Relaxed point defects in BeSe (P42/mnm)

Each is one defect in a periodic cell, named by the atoms that it adds and removes. Nearby atoms may have rearranged, and its site needn't be the most stable one. Unless it was free, the lattice is the bulk crystal's, which may come from another functional.

One Se vacancy (Be24Se23, charge +2), relaxed in r2SCAN:
47
Lattice="-6.2677 6.2677 -3.6657 6.2677 6.2677 -3.6657 0 -6.2677 -7.3315" pbc="T T T"
Se -1.23 5.097 -12.839
Be 1.055 5.216 -12.827
Be -4.072 1.531 -11.004
Se 4.327 1.945 -10.999
Se -1.949 1.964 -11.009
Be 2.083 2.088 -11.025
Be -1.54 4.094 -10.996
Se 1.935 4.341 -10.997
Be 0.856 -0.867 -9.568
Se -1.233 -1.171 -9.172
Be 5.192 1.089 -9.171
Se -5.081 1.23 -9.163
Se 1.187 1.214 -9.18
Se -1.226 5.1 -9.163
Be -1.033 7.367 -9.186
Se 1.209 7.462 -9.167
Be -1.076 1.091 -9.133
Be 1.079 5.223 -9.15
Se -1.932 8.212 -7.35
Be -2.072 -2.095 -7.331
Be -4.178 2.049 -7.318
Se -1.939 1.969 -7.326
Se 4.345 1.95 -7.342
Be 2.108 2.051 -7.334
Be -2.06 4.207 -7.324
Be 4.161 4.194 -7.314
Se -4.328 4.309 -7.315
Se 1.915 4.292 -7.334
Be 2.078 8.336 -7.333
Se -1.242 -1.174 -5.49
Be -1.086 1.101 -5.494
Se 1.198 1.194 -5.498
Se -1.204 5.09 -5.498
Se 5.049 5.088 -5.496
Be -5.248 5.183 -5.487
Be 1.053 5.202 -5.523
Be -1.039 7.33 -5.541
Se 1.201 7.46 -5.506
Be 0.847 -0.884 -5.108
Se -1.934 1.959 -3.659
Be 2.103 2.051 -3.661
Be -2.101 4.194 -3.687
Be 4.214 4.181 -3.678
Se -4.356 4.337 -3.659
Se 1.949 4.306 -3.679
Be -1.093 1.063 -1.827
Se 1.186 1.213 -1.837

One Se vacancy (Be24Se23, charge -2), relaxed in r2SCAN:
47
Lattice="-6.2677 6.2677 -3.6657 6.2677 6.2677 -3.6657 0 -6.2677 -7.3315" pbc="T T T"
Se -1.267 5.085 -12.854
Be 1.001 5.256 -12.88
Be -3.886 2.227 -11.126
Be -2.209 3.911 -11.14
Se -1.744 1.775 -11.026
Se 4.304 1.98 -11.014
Be 2.026 2.068 -10.962
Se 1.843 4.343 -11.045
Se -5.053 1.283 -9.28
Se -1.342 5.051 -9.287
Be 5.196 1.105 -9.198
Be 0.95 5.193 -9.227
Be -1.109 7.326 -9.225
Se 1.163 7.461 -9.22
Se -1.205 -1.274 -9.149
Be -0.901 0.901 -9.142
Se 1.286 1.147 -9.143
Be -2.158 -2.009 -7.378
Se -1.953 1.947 -7.41
Se 4.326 2.015 -7.363
Be -4.225 2.106 -7.399
Be 2.025 2.117 -7.385
Be -2.14 4.201 -7.398
Be 4.133 4.286 -7.372
Se -4.399 4.373 -7.379
Se 1.868 4.367 -7.393
Se -1.921 8.21 -7.378
Be 2.052 8.344 -7.368
Be 1.877 -1.857 -7.2
Be 0.951 -0.968 -5.63
Se -1.21 5.033 -5.555
Be -1 7.264 -5.594
Se -1.316 -1.115 -5.524
Be -1.089 1.122 -5.542
Se 1.155 1.286 -5.516
Be 1.084 5.159 -5.49
Se 5.062 5.151 -5.548
Be -5.204 5.265 -5.538
Se 1.232 7.442 -5.536
Se -1.96 1.985 -3.699
Be 2.051 2.188 -3.727
Be 4.127 4.24 -3.746
Se -4.387 4.345 -3.699
Se 1.952 4.361 -3.677
Be -2.102 4.252 -3.639
Be -1.043 1.147 -1.849
Se 1.237 1.288 -1.844

One Se vacancy (Be24Se23, charge -1, atomic moments summing to 0.5 μB), loosely relaxed in r2SCAN:
47
Lattice="-6.2677 6.2677 -3.6657 6.2677 6.2677 -3.6657 0 -6.2677 -7.3315" pbc="T T T"
Be 1.025 5.241 -12.867
Se -1.253 5.099 -12.837
Be -4.07 2.342 -11.116
Be -2.348 4.107 -11.125
Se -1.867 1.901 -10.975
Se 4.311 1.945 -11.002
Se 1.861 4.297 -11.017
Be 2.063 1.994 -10.941
Se -5.062 1.283 -9.262
Se -1.336 5.085 -9.264
Be 5.212 1.097 -9.177
Be 0.966 5.192 -9.205
Be -1.084 7.335 -9.185
Se 1.183 7.456 -9.198
Se -1.091 -1.29 -9.086
Be -0.955 0.952 -9.118
Se 1.302 1.023 -9.068
Be 1.444 -1.393 -8.203
Be -2.152 -2.059 -7.352
Se -1.932 1.942 -7.361
Be -4.211 2.089 -7.385
Be -2.11 4.211 -7.379
Be 4.18 4.247 -7.356
Se -4.367 4.352 -7.447
Se 1.897 4.352 -7.362
Se 4.345 1.996 -7.341
Be 2.072 2.114 -7.348
Se -1.913 8.216 -7.339
Be 2.066 8.331 -7.341
Be 1.018 -1.023 -5.762
Se -1.243 -1.174 -5.538
Be -1.053 1.078 -5.524
Se 1.209 1.221 -5.523
Se -1.209 5.057 -5.509
Se 5.078 5.111 -5.521
Be -5.186 5.232 -5.549
Be 1.069 5.171 -5.454
Be -1.051 7.316 -5.513
Se 1.209 7.441 -5.49
Se -1.938 1.941 -3.682
Be 2.082 2.122 -3.694
Be 4.151 4.223 -3.7
Se -4.329 4.335 -3.681
Be -2.03 4.197 -3.619
Se 1.94 4.325 -3.603
Be -1.041 1.097 -1.839
Se 1.225 1.256 -1.838

One Se vacancy (Be24Se23, charge -3, atomic moments summing to 0.5 μB), relaxed in r2SCAN:
47
Lattice="-6.2677 6.2677 -3.6657 6.2677 6.2677 -3.6657 0 -6.2677 -7.3315" pbc="T T T"
Se -1.223 5.084 -12.868
Be 1.022 5.242 -12.871
Be -2.322 4.06 -11.154
Be -4.045 2.318 -11.133
Se -1.82 1.842 -11.018
Se 4.32 1.977 -11.012
Be 2.035 2.079 -10.956
Se 1.868 4.338 -11.032
Se -5.043 1.218 -9.25
Se -1.27 5.065 -9.255
Se -1.227 -1.237 -9.168
Be -0.922 0.945 -9.191
Be 5.228 1.078 -9.199
Se 1.275 1.171 -9.153
Be 0.975 5.187 -9.199
Be -1.096 7.31 -9.21
Se 1.183 7.459 -9.212
Be -2.133 -2.011 -7.384
Se -1.945 1.947 -7.405
Se 4.327 1.987 -7.365
Be -4.212 2.095 -7.406
Be 2.031 2.096 -7.376
Be -2.113 4.209 -7.4
Be 4.144 4.261 -7.373
Se -4.375 4.354 -7.413
Se 1.895 4.365 -7.366
Se -1.919 8.21 -7.368
Be 2.06 8.34 -7.365
Be 1.875 -1.876 -7.274
Be 0.985 -0.996 -5.685
Be -5.202 5.235 -5.573
Se -1.312 -1.122 -5.523
Be -1.088 1.109 -5.539
Se 1.145 1.285 -5.512
Se -1.218 5.051 -5.535
Se 5.057 5.122 -5.548
Be 1.083 5.162 -5.473
Be -1.03 7.298 -5.539
Se 1.223 7.448 -5.526
Se -1.953 1.973 -3.69
Be 2.042 2.182 -3.723
Be 4.131 4.233 -3.724
Se -4.383 4.325 -3.714
Se 1.949 4.362 -3.659
Be -2.115 4.251 -3.638
Se 1.222 1.226 -1.875
Be -1.031 1.124 -1.846

One Be vacancy (Be23Se24, charge -2), relaxed in r2SCAN:
47
Lattice="-6.2677 6.2677 -3.6657 6.2677 6.2677 -3.6657 0 -6.2677 -7.3315" pbc="T T T"
Se -1.241 5.056 -12.82
Be 1.031 5.264 -12.805
Se -1.89 1.923 -11.004
Se 4.355 1.944 -11.002
Be 2.109 2.074 -11
Be -2.178 4.108 -11.008
Se 1.937 4.323 -10.993
Se -1.196 -1.17 -9.16
Be -1.027 1.11 -9.226
Se -5.074 1.169 -9.166
Se 1.239 1.214 -9.167
Se -1.217 5.067 -9.182
Be 1.039 5.195 -9.167
Be -1.069 7.325 -9.151
Se 1.196 7.452 -9.151
Be 1.09 -1.043 -9.105
Be 5.282 1.048 -9.143
Se -1.937 1.941 -7.355
Be -4.243 2.024 -7.377
Be -2.06 -2.071 -7.333
Se 1.895 -1.918 -7.327
Se 4.339 1.949 -7.327
Be 2.093 2.063 -7.331
Be -2.093 4.194 -7.342
Be 4.195 4.205 -7.326
Se -4.348 4.311 -7.346
Se 1.929 4.327 -7.328
Se -1.938 8.196 -7.318
Be 2.087 8.357 -7.339
Se -1.203 -1.172 -5.493
Be 1.096 -1.039 -5.55
Be -1.059 1.089 -5.516
Se 1.192 1.227 -5.508
Se -1.199 5.083 -5.509
Se 5.041 5.074 -5.49
Be 1.062 5.198 -5.482
Be -5.209 5.273 -5.54
Se 1.247 7.448 -5.511
Be -1.027 7.373 -5.447
Se -1.93 1.966 -3.68
Be -2.091 4.232 -3.663
Be 4.174 4.185 -3.658
Se -4.346 4.332 -3.669
Be 2.026 2.033 -3.624
Se 1.92 4.321 -3.648
Be -0.975 1.078 -1.866
Se 1.201 1.18 -1.834

One interstitial Se atom (Be24Se25, charge -2), loosely relaxed in r2SCAN:
49
Lattice="-6.2677 6.2677 -3.6657 6.2677 6.2677 -3.6657 0 -6.2677 -7.3315" pbc="T T T"
Be 1.276 5.058 -12.993
Se -1.023 5.171 -12.874
Se 4.302 1.872 -11.064
Be 2.072 1.98 -11.015
Se -1.135 2.2 -11.006
Be -1.899 4.196 -11.042
Se 1.99 4.241 -11.049
Be -4.595 2.06 -10.838
Se -3.531 0.347 -10.054
Se 1.222 7.352 -9.26
Be -1.598 0.921 -9.244
Be 1.063 5.122 -9.24
Se -1.016 -1.291 -9.118
Be 1.217 -1.094 -9.144
Se 1.428 1.064 -9.143
Be 5.045 1.1 -9.117
Se -1.175 5.094 -9.131
Be -1.021 7.325 -9.115
Se -5.673 2.16 -8.97
Be 2.232 8.058 -7.451
Be -2.021 -2.157 -7.362
Se 2.135 -2.01 -7.352
Be 4.167 4.126 -7.357
Se 1.896 4.251 -7.369
Se -1.969 1.979 -7.327
Be 2.039 1.982 -7.311
Be -4.257 2.238 -7.313
Be -2.011 4.226 -7.273
Se -4.222 4.499 -7.265
Se -1.882 8.207 -7.283
Se 4.224 1.887 -7.205
Se 1.381 7.301 -5.591
Se -1.209 -1.22 -5.522
Be 1.069 -1.191 -5.521
Be -1.083 1.017 -5.508
Se 1.177 1.127 -5.49
Se 5.046 5.011 -5.53
Be 1.086 5.12 -5.488
Be -5.245 5.201 -5.479
Be -0.871 7.366 -5.502
Se -1.185 5.124 -5.43
Se -4.441 3.942 -3.823
Se -1.872 1.872 -3.722
Be 2.082 2.006 -3.655
Se 2.006 4.25 -3.671
Be 4.261 4.19 -3.643
Be -2.417 4.909 -3.595
Be -1.111 0.993 -1.92
Se 1.109 1.2 -1.831

One interstitial Se atom (Be24Se25, charge -1, atomic moments summing to 0.6 μB), loosely relaxed in r2SCAN:
49
Lattice="-6.2677 6.2677 -3.6657 6.2677 6.2677 -3.6657 0 -6.2677 -7.3315" pbc="T T T"
Be 1.215 4.88 -12.907
Se -0.996 5.13 -12.882
Se -1.75 2.098 -11.11
Se 4.275 1.814 -11.036
Be 2.052 1.942 -10.972
Se 1.979 4.158 -10.981
Be -1.921 4.291 -11.048
Be -4.151 2.098 -10.945
Se -3.843 0.32 -9.612
Se 1.199 7.397 -9.28
Se -1.082 -1.36 -9.171
Be 1.166 -0.994 -9.162
Be -1.679 0.839 -9.229
Se 1.127 1.192 -9.166
Se -1.118 5.066 -9.151
Be 1.105 5.154 -9.226
Be -1.049 7.306 -9.179
Be 5.136 1.081 -9.142
Se -5.581 2.218 -9.031
Be -2.03 -2.202 -7.35
Se 2.131 -1.785 -7.372
Be 1.997 2.056 -7.368
Be 4.224 4.137 -7.372
Se 1.968 4.329 -7.36
Be 2.118 8.104 -7.431
Se 4.208 1.876 -7.296
Se -1.974 1.991 -7.323
Be -4.245 2.314 -7.296
Be -1.972 4.223 -7.306
Se -4.171 4.587 -7.285
Se -1.904 8.184 -7.342
Se -1.161 -1.21 -5.543
Be 1.135 -1.018 -5.529
Be -1.07 1.042 -5.542
Se 1.16 1.252 -5.491
Se 5.145 5.002 -5.539
Be 1.119 5.159 -5.494
Be -5.137 5.261 -5.469
Be -0.995 7.312 -5.52
Se 1.247 7.377 -5.548
Se -1.133 5.034 -5.441
Se -4.315 4.014 -3.807
Se -1.91 1.804 -3.678
Be 2.088 2.087 -3.652
Be -2.052 4.056 -3.664
Be 4.293 4.185 -3.67
Se 2.046 4.343 -3.656
Be -1.029 0.981 -1.837
Se 1.195 1.255 -1.796

One interstitial Be atom (Be25Se24, charge +2), relaxed in r2SCAN:
49
Lattice="-6.2677 6.2677 -3.6657 6.2677 6.2677 -3.6657 0 -6.2677 -7.3315" pbc="T T T"
Se -1.197 5.002 -12.823
Be 1.006 5.172 -12.778
Be -3.905 0.37 -10.993
Se -2.089 1.765 -11.012
Se 4.269 1.897 -10.989
Be 2.029 2.107 -11.008
Be -4.479 2.451 -10.999
Be -2.131 4.221 -10.986
Se 1.961 4.365 -11
Se -1.162 -1.253 -9.158
Be 1.066 -0.966 -9.213
Be 5.076 0.989 -9.169
Se -5.136 1.281 -9.197
Se 1.124 1.269 -9.187
Se -1.191 5.003 -9.176
Be 1.057 5.19 -9.172
Be -1.113 7.273 -9.183
Se 1.156 7.473 -9.192
Be -1.096 1.001 -9.135
Se -1.965 8.16 -7.35
Be -2.055 -2.102 -7.327
Se 1.945 -1.724 -7.322
Se -1.968 1.903 -7.331
Se 4.297 1.903 -7.337
Be -4.171 2.111 -7.307
Be 2.032 2.094 -7.332
Be -2.055 4.154 -7.337
Be 4.193 4.164 -7.349
Se 1.95 4.344 -7.341
Se -4.312 4.366 -7.331
Be 2.143 7.959 -7.339
Be -1.1 7.243 -5.556
Se -1.194 -1.222 -5.5
Be -1.085 1.025 -5.507
Se 1.151 1.257 -5.473
Se -1.166 5 -5.507
Se 5.068 5.032 -5.494
Be -5.27 5.165 -5.54
Be 1.079 5.192 -5.503
Se 1.142 7.479 -5.494
Be 1.033 -0.976 -5.445
Se -1.958 1.889 -3.658
Be 2.088 2.127 -3.688
Be -1.975 4.123 -3.661
Be 4.196 4.148 -3.669
Se 1.959 4.363 -3.658
Se -4.267 4.499 -3.665
Be -1.165 0.99 -1.795
Se 1.138 1.283 -1.799

One interstitial Be atom (Be25Se24, charge +1, atomic moments summing to 0.5 μB), loosely relaxed in r2SCAN:
49
Lattice="-6.2677 6.2677 -3.6657 6.2677 6.2677 -3.6657 0 -6.2677 -7.3315" pbc="T T T"
Be 0.915 5.044 -12.82
Se -1.301 5.092 -12.826
Be -3.517 0.287 -11.016
Se -1.935 1.962 -11.007
Be 2.099 2.025 -11.012
Se 4.368 1.977 -10.997
Be -4.373 2.313 -11.004
Be -2.174 4.272 -10.978
Se 1.874 4.266 -11.011
Be 0.987 -1.05 -9.201
Be 5.174 1.049 -9.187
Se -4.983 1.109 -9.222
Se 1.227 1.178 -9.172
Se -1.26 5.09 -9.166
Be 1.004 5.129 -9.175
Be -1.018 7.34 -9.19
Se 1.248 7.369 -9.193
Se -1.259 -1.129 -9.136
Be -1.017 1.099 -9.118
Se 4.387 1.968 -7.35
Be 4.117 4.217 -7.354
Se -1.871 8.249 -7.36
Be -2.122 -2.029 -7.325
Se 1.857 -1.841 -7.319
Be -4.119 2.012 -7.323
Se -1.892 1.994 -7.316
Be 2.103 2.024 -7.32
Be -2.135 4.23 -7.328
Se -4.414 4.26 -7.335
Se 1.867 4.255 -7.338
Be 2.158 8.161 -7.339
Be -0.999 7.342 -5.552
Se -1.282 -1.136 -5.488
Be -1.052 1.121 -5.453
Se 1.224 1.168 -5.463
Be -5.374 5.04 -5.515
Se -1.251 5.121 -5.525
Be 1.013 5.125 -5.494
Se 4.953 5.115 -5.513
Se 1.247 7.372 -5.497
Be 0.961 -1.053 -5.45
Be 2.155 2.025 -3.662
Se -4.576 4.136 -3.672
Be 4.115 4.214 -3.677
Be -2.317 4.557 -3.666
Se -1.883 2.055 -3.649
Se 1.862 4.254 -3.644
Be -1.122 1.071 -1.844
Se 1.281 1.109 -1.784

Be in place of one Se atom (Be25Se23, charge +2), relaxed in r2SCAN:
48
Lattice="-6.2677 6.2677 -3.6657 6.2677 6.2677 -3.6657 0 -6.2677 -7.3315" pbc="T T T"
Se -1.281 5.115 -12.786
Be 0.942 5.224 -12.783
Be -3.981 0.649 -10.986
Se -2.077 1.872 -10.998
Se 4.253 1.969 -11.003
Be 2.035 2.127 -10.996
Be -2.357 4.243 -10.99
Se 1.931 4.417 -11.017
Be 1.142 -1.045 -9.162
Be 5.107 1.107 -9.178
Se -5.15 1.528 -9.249
Se -1.285 5.082 -9.226
Be 1.007 5.241 -9.202
Be -1.114 7.343 -9.185
Se 1.154 7.526 -9.204
Se -1.103 -1.218 -9.137
Be -1.046 1.054 -9.131
Se 1.2 1.206 -9.147
Be 4.232 4.247 -7.372
Se 1.945 4.405 -7.373
Be 2.173 7.944 -7.359
Se -1.932 8.249 -7.35
Be 1.847 -3.277 -7.346
Be -2.079 -2.047 -7.342
Se -1.94 1.963 -7.342
Se 4.33 2.004 -7.337
Be -4.162 2.169 -7.32
Be 2.079 2.15 -7.342
Be -2.042 4.225 -7.345
Se -4.29 4.437 -7.319
Be -1.095 7.336 -5.55
Se -1.122 -1.19 -5.55
Be 1.12 -1.032 -5.521
Be -1.028 1.067 -5.538
Se 1.227 1.211 -5.526
Se -1.158 5.085 -5.515
Se 5.099 5.151 -5.515
Be -5.247 5.263 -5.524
Be 1.079 5.263 -5.516
Se 1.155 7.548 -5.507
Se -1.939 1.963 -3.695
Be 2.119 2.151 -3.71
Be -1.966 4.205 -3.665
Be 4.228 4.245 -3.682
Se 1.987 4.395 -3.687
Se -4.228 4.713 -3.64
Be -1.122 1.117 -1.81
Se 1.145 1.538 -1.759

Be in place of one Se atom (Be25Se23, charge +4), relaxed in r2SCAN:
48
Lattice="-6.2677 6.2677 -3.6657 6.2677 6.2677 -3.6657 0 -6.2677 -7.3315" pbc="T T T"
Se -1.254 5.125 -12.784
Be 1.036 5.248 -12.759
Se -1.896 1.986 -10.951
Be 2.116 2.129 -10.994
Se 1.953 4.366 -10.961
Be -4.027 1.654 -10.898
Se 4.346 1.944 -10.925
Be -1.505 4.126 -10.934
Be 0.947 -0.732 -9.527
Se -1.151 -1.256 -9.119
Be 5.232 1.113 -9.102
Se -5.045 1.239 -9.098
Be -0.943 1.228 -9.099
Se 1.266 1.285 -9.123
Se -1.196 5.135 -9.113
Be 1.103 5.217 -9.095
Be -0.952 7.382 -9.143
Se 1.313 7.461 -9.091
Be -4.109 2.02 -7.266
Se -1.864 1.968 -7.287
Se 4.421 1.987 -7.278
Be 2.204 2.066 -7.261
Be -2.027 4.216 -7.3
Be 4.157 4.205 -7.29
Se -4.306 4.296 -7.259
Se 1.925 4.287 -7.288
Se -1.857 8.226 -7.294
Be 2.067 8.408 -7.267
Be -2.083 -2.111 -7.232
Be 1.019 5.246 -5.552
Be -0.961 1.093 -5.495
Se 1.3 1.123 -5.48
Be -5.363 4.81 -5.452
Se -1.22 5.148 -5.486
Be -0.983 7.376 -5.478
Se 1.267 7.478 -5.467
Se -1.229 -1.149 -5.442
Se 5.016 5.079 -5.437
Be 0.865 -0.944 -5.08
Be 2.239 1.89 -3.658
Be -2.148 4.313 -3.709
Se 1.838 4.299 -3.686
Se -1.733 2.027 -3.617
Be 4.266 4.142 -3.585
Se -4.35 4.382 -3.601
Be 0.047 3.209 -2.679
Se 1.163 1.467 -1.757
Be -1.101 0.999 -1.707

Be in place of one Se atom (Be25Se23, charge -4), loosely relaxed in r2SCAN:
48
Lattice="-6.2677 6.2677 -3.6657 6.2677 6.2677 -3.6657 0 -6.2677 -7.3315" pbc="T T T"
Se -1.2 5.13 -12.856
Be 1.005 5.178 -12.848
Se -1.77 1.961 -11.001
Be 2.125 2.028 -10.974
Se 4.402 2.004 -11.007
Be -4.007 2.274 -10.984
Se 1.842 4.246 -10.997
Be -3.32 4.372 -10.973
Se -1.387 -1.172 -9.185
Be -1.013 0.976 -9.237
Be 5.319 1.047 -9.202
Se -4.954 1.12 -9.183
Se 1.292 1.126 -9.153
Se 1.282 7.426 -9.193
Se -1.202 5.127 -9.142
Be 1.002 5.165 -9.142
Be -1.012 7.307 -9.14
Be 1.679 -1.076 -8.821
Se -1.838 1.963 -7.362
Be -4.106 2.066 -7.385
Se -4.316 4.298 -7.36
Be 2.132 8.289 -7.353
Be 1.144 -2.257 -7.297
Be -2.153 -1.986 -7.334
Be 2.143 2.01 -7.323
Se 4.401 1.992 -7.338
Be -2.052 4.233 -7.343
Se 1.846 4.263 -7.291
Be 4.088 4.258 -7.347
Se -1.86 8.252 -7.32
Be 1.682 -1.058 -5.802
Be -5.207 5.178 -5.573
Se -1.431 -1.114 -5.474
Be -1.02 1.022 -5.516
Se 1.275 1.157 -5.484
Se -1.222 5.081 -5.48
Se 5.036 5.126 -5.537
Be -1.021 7.331 -5.45
Se 1.27 7.399 -5.51
Be 1.044 5.146 -5.449
Se -1.876 1.985 -3.683
Be 2.12 2.084 -3.652
Se -4.42 4.25 -3.713
Be -2.183 4.263 -3.654
Be 4.209 4.272 -3.661
Se 1.946 4.321 -3.634
Be -0.966 1.115 -1.84
Se 1.282 1.13 -1.831

Be in place of one Se atom (Be25Se23, charge +3, atomic moments summing to 0.3 μB), loosely relaxed in r2SCAN:
48
Lattice="-6.2677 6.2677 -3.6657 6.2677 6.2677 -3.6657 0 -6.2677 -7.3315" pbc="T T T"
Se -1.235 5.119 -12.794
Be 1.059 5.25 -12.772
Be 2.094 2.088 -10.962
Se 1.936 4.342 -10.957
Be -4.078 1.882 -10.913
Se 4.338 1.94 -10.926
Se -1.901 1.985 -10.943
Be -1.643 4.145 -10.943
Be -0.965 7.38 -9.153
Se -1.146 -1.278 -9.106
Be 5.233 1.112 -9.103
Be -0.938 1.154 -9.1
Se 1.272 1.179 -9.109
Se -5.048 1.252 -9.112
Se -1.2 5.132 -9.117
Be 1.096 5.219 -9.103
Se 1.299 7.47 -9.103
Be 1.163 -0.985 -9.048
Be -2.101 -2.101 -7.256
Se -1.872 1.961 -7.299
Se 4.403 1.988 -7.286
Be -4.131 2.065 -7.273
Be 2.166 2.08 -7.297
Be -2.054 4.218 -7.305
Be 4.183 4.212 -7.309
Se -4.321 4.33 -7.301
Se 1.933 4.311 -7.29
Se -1.853 8.222 -7.301
Be 2.033 8.428 -7.278
Se -1.196 -1.167 -5.471
Be -0.956 1.075 -5.507
Se 1.3 1.14 -5.498
Be -5.302 5.096 -5.487
Se -1.214 5.136 -5.48
Be 1.028 5.234 -5.516
Be -1 7.37 -5.471
Se 1.255 7.476 -5.464
Se 5.018 5.082 -5.445
Be 0.974 -1.016 -5.327
Be 2.228 1.963 -3.688
Be -2.146 4.324 -3.688
Se -1.741 2.028 -3.627
Be 4.266 4.14 -3.593
Se 1.824 4.294 -3.614
Se -4.357 4.394 -3.627
Be 0.057 3.189 -2.643
Se 1.195 1.35 -1.783
Be -1.16 0.997 -1.722

Be in place of one Se atom (Be25Se23, charge +1, atomic moments summing to 0.5 μB), loosely relaxed in r2SCAN:
48
Lattice="-6.2677 6.2677 -3.6657 6.2677 6.2677 -3.6657 0 -6.2677 -7.3315" pbc="T T T"
Se -1.258 5.085 -12.845
Be 0.984 5.316 -12.749
Be -2.302 4.222 -11.1
Be -4.016 0.806 -10.954
Se -2.06 1.891 -10.985
Se 4.283 1.962 -10.99
Be 2.064 2.114 -10.99
Se 1.929 4.38 -11.009
Se -1.312 5.071 -9.252
Be 1.328 -1.078 -9.181
Be 5.138 1.077 -9.157
Se 1.239 1.182 -9.16
Be 0.991 5.202 -9.203
Be -1.116 7.322 -9.174
Se 1.161 7.485 -9.167
Se -1.038 -1.237 -9.126
Be -1.008 1.04 -9.15
Se -5.152 1.356 -9.12
Be 1.617 -2.599 -7.438
Be -2.072 4.215 -7.357
Be 4.197 4.231 -7.362
Se 1.915 4.356 -7.379
Be -2.077 -2.048 -7.341
Se -1.921 1.951 -7.348
Se 4.324 1.983 -7.324
Be -4.161 2.13 -7.283
Be 2.07 2.089 -7.319
Se -4.315 4.396 -7.291
Be 2.177 7.964 -7.341
Se -1.943 8.226 -7.343
Be 1.074 -1.225 -5.558
Be 1.063 5.253 -5.553
Se -1.194 -1.188 -5.519
Be -1.02 1.061 -5.529
Se 1.23 1.118 -5.52
Se -1.171 5.093 -5.525
Se 5.101 5.147 -5.527
Be -5.228 5.314 -5.514
Be -1.098 7.346 -5.52
Se 1.166 7.538 -5.501
Se 1.985 4.367 -3.776
Se -1.938 1.98 -3.691
Be 2.09 2.114 -3.713
Be -1.971 4.234 -3.653
Be 4.219 4.222 -3.721
Se -4.204 4.781 -3.633
Be -1.099 1.118 -1.814
Se 1.126 1.574 -1.737

Be in place of one Se atom (Be25Se23, charge -3, atomic moments summing to 0.5 μB), loosely relaxed in r2SCAN:
48
Lattice="-6.2677 6.2677 -3.6657 6.2677 6.2677 -3.6657 0 -6.2677 -7.3315" pbc="T T T"
Se -1.258 5.104 -12.825
Be 0.983 5.199 -12.823
Se -1.859 1.925 -10.983
Se 4.365 1.967 -11.02
Be 2.101 2.068 -10.989
Be -4.095 2.28 -10.989
Se 1.883 4.3 -10.999
Be -3.316 4.396 -11.012
Se -1.213 -1.236 -9.16
Be -1.023 0.977 -9.22
Be 5.264 1.035 -9.194
Se -5.016 1.151 -9.179
Se 1.273 1.174 -9.17
Se -1.242 5.103 -9.158
Be 0.983 5.181 -9.162
Se 1.237 7.446 -9.186
Be -1.047 7.297 -9.127
Be 1.626 -1.058 -8.97
Be -4.136 2.052 -7.371
Be 4.163 4.227 -7.365
Be 1.156 -2.166 -7.322
Be -2.104 -2.028 -7.335
Se -1.859 1.922 -7.348
Be 2.123 2.05 -7.331
Se 4.381 1.967 -7.332
Be -2.03 4.204 -7.327
Se -4.287 4.297 -7.315
Se 1.892 4.31 -7.33
Se -1.884 8.242 -7.305
Be 2.106 8.315 -7.349
Be 1.669 -1.061 -5.696
Se -1.248 -1.198 -5.498
Be -1.003 0.996 -5.514
Se 1.274 1.184 -5.484
Se -1.192 5.065 -5.476
Se 5.075 5.095 -5.531
Be -5.18 5.197 -5.534
Be 1.065 5.187 -5.486
Se 1.241 7.44 -5.508
Be -1.055 7.332 -5.442
Se -1.896 1.942 -3.686
Be 2.11 2.093 -3.651
Se -4.372 4.29 -3.665
Se 1.968 4.337 -3.688
Be 4.223 4.252 -3.671
Be -2.1 4.221 -3.633
Be -0.982 1.086 -1.847
Se 1.265 1.154 -1.83
